Relaxed structures: amorphous Si14Ge8Te42Se36

A learned potential made each cell by melting and quenching, and DFT then relaxed it at 0 K.

A cell of the glass, with its volume free (8 Ge, 36 Se, 14 Si and 42 Te atoms), relaxed in r2SCAN+rVV10:
100
Lattice="14.9877 0 0 0 14.9877 0 0 0 14.9877" pbc="T T T"
Ge 6.16 0.658 0.263
Te 9.995 0.095 0.54
Se 2.164 14.134 0.516
Si 2.822 2.789 0.561
Si 13.944 11.109 0.597
Se 3.287 5.006 0.7
Se 12.504 2.551 0.843
Te 8.944 7.166 0.793
Ge 10.733 4.119 1.277
Si 14.315 3.813 1.416
Se 5.232 8.031 1.698
Se 14 9.098 1.72
Se 0.941 2.261 1.799
Te 7.644 14.222 1.816
Te 6.704 5.874 1.87
Te 4.566 1.699 2.015
Se 14.606 12.446 2.375
Te 11.292 13.633 2.449
Te 11.505 6.256 2.516
Te 8.7 3.201 2.71
Te 8.044 9.857 2.693
Te 10.775 9.926 3.201
Te 4.791 13.024 3.246
Se 2.362 10.286 3.308
Si 0.094 10.407 3.292
Te 13.537 4.598 3.732
Te 12.403 0.367 4.248
Te 3.981 4.345 4.177
Te 0.527 6.53 4.435
Te 2.655 14.186 4.563
Te 8.673 6.703 5.042
Te 6.873 9.269 5.109
Te 9.829 3.706 5.189
Se 8.003 13.375 5.218
Ge 6.149 11.839 5.253
Te 2.806 8.834 5.357
Se 14.159 10.306 5.405
Te 10.812 8.354 5.505
Se 6.14 1.003 5.746
Te 10.264 1.016 5.827
Te 1.843 4.638 5.919
Te 5.512 3.437 6.294
Te 10.131 12.413 6.373
Ge 4.225 14.689 6.58
Te 14.837 1.24 6.791
Si 0.875 9.61 6.795
Te 4.783 12.261 7.419
Se 13.989 13.924 7.64
Se 0.868 7.63 7.963
Te 9.551 10.477 8.154
Te 5.726 7.709 8.273
Te 8.294 6.694 8.353
Se 11.782 3.354 8.531
Se 12.279 7.144 8.487
Se 0.896 11.105 8.522
Te 3.225 0.904 8.653
Te 7.359 2.219 8.841
Si 13.911 2.51 8.761
Se 0.1 4.447 8.943
Te 4.25 5.632 9.329
Si 12.918 5.143 9.364
Se 10.947 14.788 9.566
Si 13.202 14.404 9.732
Te 5.664 0.267 9.77
Ge 0.902 9.095 9.835
Te 8.53 12.327 10.029
Se 14.255 1.249 10.63
Si 12.39 7.665 10.73
Te 6.205 11.166 10.827
Se 2.954 9.219 11.011
Se 13.496 12.543 10.994
Te 7.054 3.717 11.126
Te 8.768 6.606 11.142
Se 14.111 9.012 11.425
Ge 3.514 6.938 11.457
Te 10.351 8.871 11.539
Se 12.66 5.545 11.577
Si 10.612 0.012 11.826
Se 1.982 13.842 11.982
Se 1.704 5.562 12.159
Se 8.36 14.715 12.203
Se 10.863 2.196 12.485
Ge 8.452 2.112 12.623
Ge 12.256 13.421 12.89
Se 5.304 7.092 13.016
Se 2.846 2.217 13.347
Te 6.951 10.662 13.495
Se 5.311 14.296 13.46
Si 3.155 14.942 13.613
Se 0.548 11.149 13.942
Si 0.748 13.408 13.861
Te 9.856 5.194 14.044
Se 13.858 14.66 14.189
Se 4.547 10.666 14.315
Si 1.709 5.997 14.405
Te 11.676 11.333 14.45
Se 7.306 2.671 14.647
Si 4.308 8.382 14.617
Se 14.506 5.457 14.838
Se 2.011 8.206 14.822

A cell of the glass, with its volume free (8 Ge, 36 Se, 14 Si and 42 Te atoms), relaxed in r2SCAN+rVV10:
100
Lattice="15.0276 0 0 0 15.0276 0 0 0 15.0276" pbc="T T T"
Se 0.487 8.427 0.102
Si 5.658 2.074 0.211
Se 10.205 14.063 0.271
Te 0.316 13.323 0.421
Se 12.383 10.378 0.486
Te 8.16 2.487 0.847
Si 0.381 3.594 0.759
Se 6.905 11.985 0.759
Se 5.178 15.023 0.792
Si 14.862 6.388 0.864
Se 4.556 3.705 1.398
Se 8.903 8.753 1.358
Si 13.857 9.035 1.57
Te 11.45 3.082 1.801
Se 1.52 5.242 1.894
Te 2.418 12.296 1.898
Se 13.591 13.849 2.229
Se 13.146 6.97 2.25
Te 14.001 2.376 2.501
Ge 12.677 11.669 2.481
Se 5.94 6.745 2.888
Si 7.501 8.423 3.15
Te 5.324 1.034 3.432
Te 10.239 5.198 3.418
Se 2.624 8.613 3.505
Se 14.345 10.249 3.454
Te 10.25 11.908 3.451
Se 6.062 10.158 3.629
Te 10.437 14.646 3.734
Te 1.996 13.959 4.036
Si 4.802 8.307 4.082
Te 4.69 13.875 4.89
Te 9 7.823 5.032
Te 8.79 3.555 5.064
Te 2.154 2.404 5.341
Te 4.762 3.152 5.726
Si 2.396 7.933 5.681
Se 1.12 6.06 5.82
Te 12.619 8.026 5.792
Se 4.575 7.75 6.302
Te 8.86 10.722 6.27
Te 13.949 0.275 6.351
Te 15.013 12.735 6.396
Te 11.253 14.806 6.377
Se 12.644 4.034 6.497
Te 7.942 13.547 6.497
Si 14.816 7.568 6.922
Se 1.213 9.347 7.04
Ge 10.34 3.867 7.112
Si 12.345 6.125 7.414
Te 1.396 2.792 7.993
Te 12.991 11.403 8.006
Te 5.444 1.67 8.054
Se 7.395 9.711 8.134
Se 10.255 5.96 8.297
Te 2.996 0.546 8.641
Te 9.626 1.954 8.711
Se 14.057 6.626 8.881
Te 6.86 5.399 9.139
Te 4.85 12.885 9.108
Te 7.449 13.919 9.148
Te 11.057 9.256 9.505
Se 2.159 11.487 9.746
Te 4.295 4.708 9.833
Se 14.789 14.426 9.898
Te 12.909 2.59 10.047
Si 13.228 12.756 10.142
Te 8.531 10.413 10.312
Se 2.823 8.292 10.571
Te 8.393 3.628 10.657
Te 11 13.761 10.789
Te 0.387 3.151 11.184
Ge 0.956 12.869 11.262
Si 3.199 10.366 11.497
Te 5.57 11.418 11.478
Ge 4.264 6.677 11.552
Se 6.466 7.593 11.63
Ge 12.168 0.823 11.814
Te 12.135 8.731 11.98
Se 14.087 11.628 11.97
Te 9.753 7.42 12.583
Se 10.437 2.192 12.755
Ge 0.709 1.219 12.938
Te 2.41 14.199 12.89
Se 7.563 14.457 12.94
Se 5.347 2.846 13.112
Se 2.433 10.83 13.49
Se 9.347 10.995 13.477
Te 5.738 9.153 13.647
Se 13.583 0.513 13.707
Se 3.295 6.053 13.67
Ge 8.454 4.379 13.781
Ge 9.132 0.789 14.128
Se 14.21 4.858 14.32
Si 5.015 4.76 14.41
Si 8.452 12.899 14.373
Te 10.621 5.743 14.603
Se 1.874 2.188 14.802
Se 6.898 5.955 14.785
Si 7.795 10.059 14.88

A cell of the glass, with its volume free (8 Ge, 36 Se, 14 Si and 42 Te atoms), relaxed in r2SCAN+rVV10:
100
Lattice="15.0637 0 0 0 15.0637 0 0 0 15.0637" pbc="T T T"
Si 12.137 8.938 0.035
Se 3.798 0.705 0.081
Se 7.997 8.494 0.149
Te 6.469 1.677 0.207
Se 0.244 2.807 0.163
Se 12.224 4.505 0.224
Te 2.792 11.692 0.32
Se 10.95 10.784 0.65
Te 0.524 13.123 0.89
Se 12.463 0.807 1.392
Si 13.352 2.88 1.384
Se 0.498 6.096 1.437
Si 14.518 8.116 1.502
Ge 10.139 1.35 1.884
Se 9.298 14.175 1.914
Se 12.304 7.851 2.023
Te 7.16 5.207 2.41
Te 5.724 9.47 2.663
Se 0.623 9.52 2.844
Te 5.263 13.206 3.086
Te 1.855 1.123 3.194
Se 13.593 3.855 3.438
Te 4.399 7.129 3.353
Te 0.982 13.549 3.535
Te 5.613 3.116 3.635
Te 3.092 4.16 3.816
Se 8.971 11.382 3.934
Si 8.707 13.659 4.044
Se 9.585 2.208 4.056
Te 9.325 4.755 4.052
Ge 2.25 8.359 4.169
Se 12.691 11.545 4.234
Ge 14.764 2.098 4.507
Ge 5.176 11.066 4.6
Se 6.71 14.472 4.771
Se 13.181 0.362 4.889
Si 10.714 11.998 5.298
Se 12.701 7.946 5.541
Te 2.79 10.55 5.496
Te 3.452 1.346 5.65
Se 1.344 6.732 5.656
Se 10.164 14.172 5.731
Se 9.101 7.852 5.968
Si 12.837 10.172 6.049
Te 6.686 4.399 6.424
Te 3.144 13.762 6.575
Ge 14.688 7.898 6.814
Te 6.588 11.265 6.836
Te 0.144 2.95 6.933
Te 6.595 8.54 6.986
Ge 13.48 1.031 7.116
Se 14.803 10.249 7.218
Se 11.043 10.907 7.257
Se 11.445 5.084 7.428
Te 4.19 4.463 7.611
Si 9.845 6.711 7.77
Te 3.586 8.695 8.136
Se 11.517 1.714 8.282
Te 4.353 0.366 8.53
Se 13.969 14.174 8.455
Te 7.819 5.601 8.847
Te 7.045 14.74 8.865
Te 8.004 2.541 9.015
Te 14.809 6.572 9.011
Si 12.37 6.065 9.301
Se 10.925 7.858 9.462
Te 3.789 11.162 9.528
Si 12.187 15.061 9.583
Se 10.52 13.576 10.023
Te 1.046 1.367 10.096
Te 4.891 3.239 10.073
Te 4.26 7.029 10.322
Te 2.302 3.612 11.085
Te 1.725 10.381 11.193
Te 12.502 4.524 11.305
Se 12.751 0.639 11.731
Te 8.868 2.384 11.729
Te 3.713 13.869 11.67
Se 7.842 7.333 11.929
Te 6.911 13.561 11.981
Te 0.997 14.463 12.047
Ge 3.4 8.665 12.118
Si 11.565 13.812 12.051
Se 9.199 10.661 12.316
Te 6.391 1.311 12.488
Te 14.782 5.805 12.52
Se 12.774 11.932 12.569
Se 5.22 9.833 13.198
Si 9.202 8.577 13.265
Se 11.312 7.723 13.351
Si 6.405 7.948 13.632
Si 10.757 11.689 13.647
Se 10.144 13.888 13.81
Te 4.92 5.919 14.091
Te 2.509 7.273 14.129
Ge 4.147 13.627 14.274
Se 6.46 12.986 14.445
Se 14.346 9.289 14.602
Si 14.44 4.901 14.852
Te 9.199 2.8 15.037

A cell of the glass, with its volume free (8 Ge, 36 Se, 14 Si and 42 Te atoms), relaxed in r2SCAN+rVV10:
100
Lattice="15.0387 0 0 0 15.0387 0 0 0 15.0387" pbc="T T T"
Se 2.001 2.782 0.149
Se 11.904 9.715 0.266
Te 4.052 11.824 0.347
Te 10.401 3.812 0.414
Si 0.094 1.692 0.774
Te 1.576 10.845 0.945
Si 11.833 11.907 0.922
Te 4.701 6.275 1.052
Te 7.334 9.712 1.244
Se 9.741 12.738 1.299
Te 7.041 4.993 1.517
Se 1.145 6.354 1.464
Se 0.595 14.649 1.594
Se 8.023 1.005 1.787
Se 11.77 0.629 1.906
Te 5.878 2.407 1.962
Ge 1.477 4.045 2.106
Se 12.339 6.523 2.289
Si 12.28 8.817 2.364
Se 14.383 3.049 2.483
Ge 13.615 14.455 2.822
Si 14.515 6.943 2.914
Se 12.988 12.135 2.897
Se 14.46 9.207 3.004
Te 6.262 11.062 3.484
Te 4.579 14.868 3.492
Se 3.223 3.81 3.724
Te 2.947 12.546 3.853
Se 3.232 8.027 3.955
Te 10.69 9.843 4.022
Te 8.954 7.748 4.411
Te 11.55 3.11 4.605
Te 2.736 1.51 4.806
Se 14.997 6.006 4.935
Te 6.302 5.436 5.08
Te 7.766 12.626 5.142
Te 11.148 13.966 5.383
Te 13.776 14.95 5.358
Si 1.685 7.432 5.537
Te 9.025 2.762 5.61
Ge 4.656 7.381 5.833
Te 1.883 13.492 6.199
Te 10.422 6.333 6.251
Se 1.129 9.541 6.272
Ge 9.986 0.726 6.903
Se 2.907 6.221 7.012
Te 5.769 3.733 7.146
Te 12.622 3.786 7.053
Te 5.192 9.658 7.076
Se 8.966 11.299 7.089
Te 12.457 10.703 7.271
Te 4.357 13.17 7.567
Si 14.55 9.464 7.912
Te 7.73 14.952 7.995
Se 13.743 7.307 8.071
Se 1.772 3.363 8.331
Te 11.934 1.526 8.503
Te 13.119 13.063 8.527
Se 7.406 7.353 8.644
Te 9.921 7.579 8.655
Si 8.416 12.67 8.834
Ge 6.952 5.049 9.078
Se 1.2 14.882 9.242
Te 3.726 8.861 9.266
Si 3.322 14.094 9.642
Se 0.65 10.43 9.667
Se 8.863 3.823 9.752
Si 2.254 1.769 9.885
Se 6.775 11.664 10.094
Se 4.376 1.027 10.228
Si 0.848 4.3 10.205
Se 13.603 4.486 10.196
Si 14.206 6.722 10.218
Se 5.056 4.941 10.532
Se 9.979 12.907 10.511
Se 1.409 6.468 10.635
Te 13.84 11.762 10.85
Se 3.239 12.482 11.242
Te 4.863 9.038 11.74
Se 1.517 2.799 11.772
Si 8.264 12.075 11.8
Te 12.887 8.043 11.865
Ge 8.697 4.263 12.086
Ge 5.539 6.545 12.215
Te 8.055 6.669 12.784
Te 1.629 13.696 12.81
Te 11.171 4.127 12.865
Te 7.108 2.44 13.051
Se 9.292 10.444 13.072
Te 0.846 9.997 13.447
Se 10.311 0.253 13.516
Te 7.013 13.235 13.655
Se 4.07 5.463 13.773
Se 13.808 1.561 13.943
Te 14.673 7.492 13.887
Se 12.967 13.03 14.313
Ge 8.935 1.784 14.747
Te 3.437 14.467 14.709
Si 12.202 0.123 14.754
Si 8.415 11.534 14.902

A cell of the glass, with its volume free (8 Ge, 36 Se, 14 Si and 42 Te atoms), relaxed in r2SCAN+rVV10:
100
Lattice="15.0126 0 0 0 15.0126 0 0 0 15.0126" pbc="T T T"
Te 11.78 8.89 0.116
Se 0.419 4.745 0.203
Si 3.125 0.622 0.263
Se 5.397 0.539 0.383
Te 14.313 1.236 0.359
Ge 0.603 7.169 0.367
Ge 7.947 9.972 0.852
Te 7.871 3.884 1.055
Te 4.31 5.042 1.071
Te 8.983 1.397 1.275
Te 3.13 7.53 1.256
Te 11.94 4.499 1.645
Te 4.18 11.235 1.698
Se 6.842 8.326 2.127
Se 9.426 11.206 2.315
Si 13.357 12.462 2.259
Se 2.564 1.179 2.407
Si 11.088 9.657 2.423
Ge 4.936 0.923 2.691
Se 11.819 14.072 2.831
Se 14.514 7.456 3.097
Se 0.222 13.381 3.17
Ge 12.343 6.392 3.356
Se 12.92 10.557 3.449
Te 5.76 10.147 3.649
Se 5.758 2.887 3.745
Se 10.511 7.887 3.768
Se 6.303 14.385 3.94
Te 9.599 1.707 3.952
Se 14.068 1.952 3.981
Si 13.604 14.729 4.077
Se 1.641 4.471 4.235
Si 7.198 1.347 4.704
Si 0.071 6.039 4.802
Se 4.596 6.618 4.845
Se 13.006 5.302 5.395
Te 3.992 12.431 5.419
Te 2.255 10.261 5.533
Te 9.26 13.621 5.73
Si 2.816 5.633 5.818
Se 2.088 1.054 6.132
Si 14.836 1.407 6.07
Te 8.794 10.964 6.064
Se 13.556 14.522 6.369
Se 1.157 7.094 6.495
Te 9.873 4.787 6.691
Te 10.931 2.245 6.88
Se 7.158 1.51 6.957
Te 7.168 4.133 7.031
Te 5.175 7.969 7.02
Te 7.874 7.353 7.163
Se 14.637 3.012 7.681
Se 14.051 10.416 7.722
Te 5.49 11.985 7.73
Si 1.299 10.861 7.784
Si 1.863 2.515 7.87
Te 3.518 4.409 7.929
Se 1.422 13.053 8.345
Te 9.288 10.633 8.753
Te 9.841 13.597 8.919
Se 2.482 9.445 9.183
Ge 3.665 13.148 9.182
Te 4.437 0.623 9.369
Te 10.367 1.51 9.488
Se 14.482 7.066 9.573
Ge 13.944 9.37 9.846
Se 2.135 1.548 9.933
Te 7.853 3.076 10.078
Se 11.491 4.967 10.109
Te 5.807 8.68 10.221
Te 7.89 6.932 10.27
Te 7.141 11.089 10.591
Se 11.717 8.961 10.66
Si 12.583 6.851 10.812
Ge 2.209 10.526 11.299
Se 3.461 12.528 11.482
Te 10.912 13.234 11.513
Se 14.666 3.306 11.624
Se 14.838 10.656 11.64
Te 2.918 5.307 11.947
Te 14.528 14.515 11.896
Si 12.609 4.217 11.975
Te 6.884 14.563 12.024
Te 5.827 4.142 12.374
Te 1.369 7.49 12.629
Te 7.887 2.065 12.732
Si 13.778 1.652 12.941
Se 12.888 6.258 13.005
Se 11.623 2.502 13.095
Te 7.311 6.384 13.111
Se 3.062 9.306 13.172
Te 8.842 13.288 13.423
Se 2.618 1.979 13.515
Te 9.363 9.217 13.788
Si 0.03 14.071 14.345
Ge 2.549 4.223 14.364
Se 2.251 13.569 14.719
Te 13.617 12.027 14.814
Te 6.265 11.722 14.884
Te 9.919 5.407 14.993

A cell of the glass, with its volume free (8 Ge, 36 Se, 14 Si and 42 Te atoms), relaxed in r2SCAN+rVV10:
100
Lattice="14.9203 0 0 0 14.9203 0 0 0 14.9203" pbc="T T T"
Si 3.104 11.172 0.02
Se 10.815 12.353 0.116
Si 4.918 5.439 0.333
Se 14.136 10.037 0.261
Se 5.359 11.417 0.31
Se 5.296 0.223 0.692
Se 12.306 1.773 0.67
Se 10.959 5.308 0.789
Se 14.363 13.418 1.032
Te 14.565 6.988 1.312
Se 11.043 8.797 1.295
Te 8.528 2.561 1.47
Se 4.852 3.5 1.551
Se 4.649 7.303 1.614
Si 8.85 8.077 1.559
Si 10.977 3.23 1.812
Si 12.139 6.909 1.942
Si 0.113 11.397 1.879
Se 14.554 4.573 2.218
Se 2.35 11.237 2.195
Se 7.765 9.886 2.505
Te 8.375 6.308 3.265
Te 11.781 11.655 3.547
Te 11.928 14.393 3.733
Te 7.983 1.472 3.943
Se 14.18 10.819 3.904
Te 5.654 12.756 3.925
Ge 4.524 6.707 3.966
Te 8.271 13.658 4.011
Se 2.179 7.174 4.101
Te 0.783 0.79 4.245
Si 13.329 4.799 4.152
Se 12.192 6.777 4.223
Te 2.906 2.687 4.317
Te 11.531 2.988 4.26
Si 7.657 8.487 4.323
Se 5.296 4.547 4.477
Se 5.604 8.406 5.296
Te 2.018 13.549 5.554
Se 9.081 9.596 5.728
Te 4.581 14.641 5.663
Te 14.758 4.57 6.229
Ge 2.026 7.922 6.327
Te 11.472 14.29 6.542
Se 14.641 8.319 6.83
Se 14.251 12.165 6.812
Te 13.912 2.039 6.921
Te 5.712 2.98 6.958
Te 2.882 10.306 6.956
Te 2.939 2.398 7.093
Te 7.544 5.259 7.178
Se 10.049 6.2 7.221
Te 9.904 1.398 7.535
Se 3.055 6.18 7.54
Si 9.471 8.343 7.621
Si 0.442 10.317 7.657
Se 8.676 12.331 8.238
Te 11.598 9.326 8.595
Te 5.048 14.033 8.609
Te 12.01 2.744 8.874
Te 6.614 10.908 8.865
Ge 14.15 12.71 9.136
Te 7.717 8.428 9.429
Te 6.43 1.933 9.514
Te 8.388 3.956 9.53
Te 13.438 5.503 9.557
Ge 10.414 11.42 9.579
Te 2.924 12.656 9.621
Se 11.875 13.376 9.598
Ge 2.956 6.908 9.796
Se -0.001 10.575 9.908
Te 0.913 14.581 9.87
Se 3.808 9.163 10.087
Se 4.789 5.47 10.494
Te 0.596 7.128 10.888
Se 2.06 3.234 10.969
Te 11.449 6.176 11.376
Se 9.68 10.958 11.813
Te 10.224 0.018 11.974
Te 6.421 13.656 11.962
Si 3.778 4.224 12.095
Te 13.759 0.934 12.208
Te 10.388 3.819 12.381
Te 4.746 8.901 12.434
Se 13.175 12.232 12.464
Ge 0.692 2.649 12.816
Se 5.293 2.631 12.773
Si 10.926 12.616 12.754
Ge 12.559 2.867 13.477
Se 14.285 4.503 13.472
Se 2.571 12.947 13.601
Te 8.102 0.216 13.724
Se 3.031 5.438 13.886
Te 2.41 9.014 13.868
Ge 4.856 13.407 13.996
Te 7.919 7.73 14.116
Se 6.966 5.384 14.154
Si 4.271 2.089 14.748
Si 13.056 12.021 14.708
Te 1.855 1.482 14.815
